Relaxed surfaces of SnZrSr2B4O12 (R-3)

Miller indices refer to the conventional cell with roughly a = 5.0 Å, c = 33.9 Å. A slab's termination, or an adsorbate's site, needn't be the most stable one. Unless it was free, the lattice is the bulk crystal's, which may come from another functional.

A (10-14) slab (12 B, 36 O, 3 Sn, 6 Sr and 3 Zr atoms), relaxed in r2SCAN:
60
Lattice="4.9973 0 0 0 12.5811 0 0 0 29.0897" pbc="T T F"
O 1.193 4.127 9.202
O 1.16 10.442 9.308
B 4.854 4.206 9.439
O 4.004 3.111 9.538
B 4.822 10.509 9.586
O 3.957 9.412 9.68
O 4.23 5.388 9.805
O 4.167 11.683 9.941
Zr 2.606 4.272 10.615
Sn 2.564 10.601 10.747
Sr 4.957 1.221 10.822
Sr 0.005 7.494 10.761
O 2.072 6.153 11.415
O 1.949 12.404 11.567
O 1.131 3.287 11.822
O 1.078 9.568 11.838
O 3.785 3.571 12.279
O 3.753 10.028 12.393
B 0.107 3.775 12.598
B 2.513 6.665 12.621
B 0.107 10.17 12.623
B 2.474 0.342 12.743
O 3.839 0.435 12.886
O 3.86 6.763 12.852
O 1.627 7.133 13.551
O 1.63 0.901 13.669
O 0.42 4.41 13.78
O 0.545 10.79 13.772
Sn 0 0 14.545
Sr 2.52 3.171 14.521
Zr 0 6.291 14.545
Sr 2.477 9.411 14.568
O 4.452 1.791 15.318
O 4.577 8.171 15.31
O 3.367 11.68 15.42
O 3.37 5.448 15.539
O 1.138 5.818 16.238
O 1.158 12.146 16.204
B 2.523 12.239 16.347
B 4.89 2.411 16.466
B 2.484 5.916 16.469
B 4.89 8.806 16.491
O 1.244 2.553 16.697
O 1.212 9.01 16.81
O 3.919 3.013 17.252
O 3.867 9.294 17.267
O 3.048 0.177 17.522
O 2.925 6.428 17.675
Sn 2.433 1.98 18.343
Sr 4.993 5.087 18.329
Sr 0.04 11.36 18.268
Zr 2.391 8.309 18.475
O 0.83 0.899 19.149
O 0.767 7.193 19.285
O 1.04 3.169 19.409
B 0.175 2.072 19.504
O 0.994 9.47 19.552
B 0.144 8.375 19.651
O 3.837 2.139 19.782
O 3.804 8.454 19.887

A (01-18) slab (16 B, 48 O, 4 Sn, 8 Sr and 4 Zr atoms), relaxed in r2SCAN:
80
Lattice="4.9973 0 0 0 16.0679 0 0 0 26.5039" pbc="T T F"
O 1.069 7.332 8.026
O 4.682 3.491 8.06
O 4.734 11.778 8.081
O 1.036 15.425 8.141
O 3.756 6.835 8.534
O 1.464 10.206 8.54
B 0.102 10.583 8.514
B 0.1 2.367 8.613
Sr 2.494 4.469 8.642
O 1.506 2.117 8.7
B 0.11 6.684 8.75
Sr 2.449 12.571 8.677
O 3.741 14.859 8.731
Zr 2.529 8.493 8.849
B 0.118 14.783 8.94
Sn 2.538 0.411 8.995
O 4.207 9.651 9.101
O 4.263 1.451 9.309
O 0.533 5.831 9.757
O 0.625 13.953 9.916
O 2.058 8.348 10.793
O 2.042 0.245 10.94
O 3.364 4.286 11.071
O 3.369 12.406 11.1
O 1.144 3.686 11.661
Zr 0.007 5.43 11.69
B 2.513 7.349 11.66
Sr 4.919 9.545 11.652
O 1.145 11.758 11.696
Sr 4.943 1.442 11.782
O 3.86 7.201 11.799
Sn 0.015 13.48 11.783
B 2.518 15.297 11.76
B 2.498 3.559 11.856
B 2.508 11.683 11.895
O 3.88 15.19 11.9
O 1.626 6.605 12.369
O 1.658 14.536 12.505
O 2.976 2.668 12.78
O 3.019 10.75 12.77
O 4.52 5.126 13.724
O 4.477 13.111 13.734
O 0.84 9.325 13.999
O 0.873 1.189 14.135
B 0 4.235 14.647
O 3.616 8.672 14.604
B 4.988 12.179 14.608
O 3.636 0.593 14.705
Sr 2.553 6.352 14.722
B 4.978 8.565 14.744
Sn 2.484 10.382 14.721
B 4.983 0.445 14.844
Zr 2.491 2.364 14.814
O 1.355 4.108 14.843
O 1.354 12.103 14.808
Sr 2.577 14.317 14.851
O 4.132 3.507 15.433
O 4.127 11.456 15.404
O 0.456 7.549 15.564
O 0.44 15.513 15.711
O 1.874 9.909 16.588
O 1.966 1.963 16.747
O 3.233 6.343 17.195
O 3.289 14.211 17.403
Sn 4.958 7.383 17.509
B 2.38 9.079 17.564
Zr 4.967 15.368 17.655
B 2.389 1.11 17.754
O 0.993 5.676 17.804
O 3.755 9.003 17.773
Sr 0.05 11.29 17.827
Sr 0.005 3.325 17.862
B 2.399 5.427 17.89
O 3.74 0.959 17.97
B 2.396 13.279 17.99
O 1.034 13.655 17.964
O 2.814 4.303 18.444
O 1.463 8.436 18.363
O 2.762 12.083 18.423
O 1.43 0.462 18.478

A (01-12) slab (12 B, 36 O, 3 Sn, 6 Sr and 3 Zr atoms), relaxed in r2SCAN:
60
Lattice="4.9973 0 0 0 11.5461 0 0 0 28.464" pbc="T T F"
O 4.875 1.307 8.012
Sr 2.514 2.082 8.144
O 1.527 4.322 8.289
O 3.709 5.298 8.7
O 1.54 0.027 9.047
B 0.17 0.405 8.95
B 2.375 5.2 8.95
Zr 0.118 4.484 9.871
O 4.272 11.498 9.939
O 1.756 5.819 10.02
O 3.628 2.982 10.237
O 1.103 9.041 10.178
Sn 2.593 10.385 10.265
O 1.295 2.877 10.71
O 3.793 8.895 10.876
B 2.6 2.88 11.129
B 0.159 8.898 11.147
O 4.556 5.369 11.698
Sr 2.545 6.974 12.012
O 2.002 11.252 11.973
Sr 0.022 1.29 12.191
O 0.56 8.576 12.433
O 2.893 2.636 12.451
B 0.01 5.103 12.97
O 1.354 5.046 13.232
B 2.516 10.867 13.206
O 3.884 10.851 13.33
O 4.116 4.935 14.006
Zr 2.499 3.61 14.232
O 3.335 8.128 14.218
Sn 0 9.383 14.232
O 1.662 10.638 14.246
O 0.881 2.285 14.458
O 1.114 7.915 15.134
O 3.643 2.175 15.232
B 2.481 7.9 15.258
B 4.987 2.117 15.494
O 2.104 4.584 16.013
O 4.438 10.19 16.031
Sr 4.975 5.93 16.273
Sr 2.452 0.246 16.452
O 2.995 7.514 16.491
O 0.442 1.851 16.766
B 2.397 4.34 17.335
B 4.838 9.868 17.317
O 1.205 9.871 17.588
O 3.702 4.343 17.755
O 1.369 4.238 18.227
Sn 2.405 8.381 18.199
O 3.894 9.725 18.286
O 3.241 1.402 18.444
O 0.726 7.268 18.525
Zr 4.879 2.736 18.593
O 3.457 7.193 19.417
B 2.623 2.02 19.514
B 4.828 6.815 19.514
O 1.289 1.922 19.764
O 3.47 2.898 20.175
Sr 2.483 5.138 20.32
O 0.122 5.913 20.452
